Crystal record: Au2HgPbTe4 (I-42m)

This crystal was built from Cu2HgGeTe4 (I-42m; itself a constructed crystal) by replacing Cu by Au, then replacing Ge by Pb.

Method
r2SCAN: meta-GGA DFT (our DFT code), gave the structure
HSE06: hybrid DFT (our DFT code), relaxed for itself
PBEsol: plane-wave DFT (our DFT code), relaxed for itself
MACE-MPA-0: machine-learned potential, relaxed for itself

Computing times, on virtual CPUs of a shared AMD EPYC server
Method | k-points | One run
r2SCAN (our DFT code) | 8×8×8 | 2.7 min on 1 CPU
PBEsol (our DFT code) | 8×8×8 | 1.7 min on 1 CPU
OFR2 (VASP) | 8×8×8 | not given
r2SCAN+SOC (our DFT code) | 8×8×8 | 2 min on 4 CPUs
HSE06 (our DFT code) | 8×8×8 | 75 s on 16 CPUs
MACE-MPA-0 | n/a | under 1 s on 1 CPU
One run is the wall time to compute the 8-atom cell from scratch, at fixed geometry with those k-points, plus any analysis of its bands, orbitals and charges, which differs between methods.

HSE06 tends to make a metal's bands too wide and its moments too large, so a GGA is often nearer to measurement. The density of states is a broadened average over interpolated bands, and can be 20% or more from the value at the Fermi level itself.

Structure
Tetragonal, I-42m (No. 121), with a = 6.537 Å, c = 12.824 Å
Au 4d (0, 1/2, 1/4)
Pb 2b (0, 0, 1/2)
Te 8i (0.242, 0.242, 0.1380)
Hg 2a (0, 0, 0)

Properties
Property | r2SCAN | HSE06 | PBEsol | MACE-MPA-0
Formation energy (eV/atom) | −0.101 | −0.131 | −0.032 | −0.120
Volume per atom (Å³) | 34.25 | 34.01 | 33.37 | 35.75
Bulk modulus (GPa) | n/a | n/a | 48 | 34
Density of states at E_F (states/eV per atom) | 0.35 | 0.19 | 0.37 | n/a
Shear modulus (GPa) | n/a | n/a | 11 | 7
Debye temperature from elasticity (K) | n/a | n/a | 123 | 96
Highest phonon at Γ (cm⁻¹) | 137 | n/a | 143 | 125

It has no band gap in r2SCAN. It has none in HSE06 either.

Stability
At 0 K, r2SCAN finds no imaginary vibration at the zone centre, though MACE-MPA-0 finds a vibration that is very soft or unstable.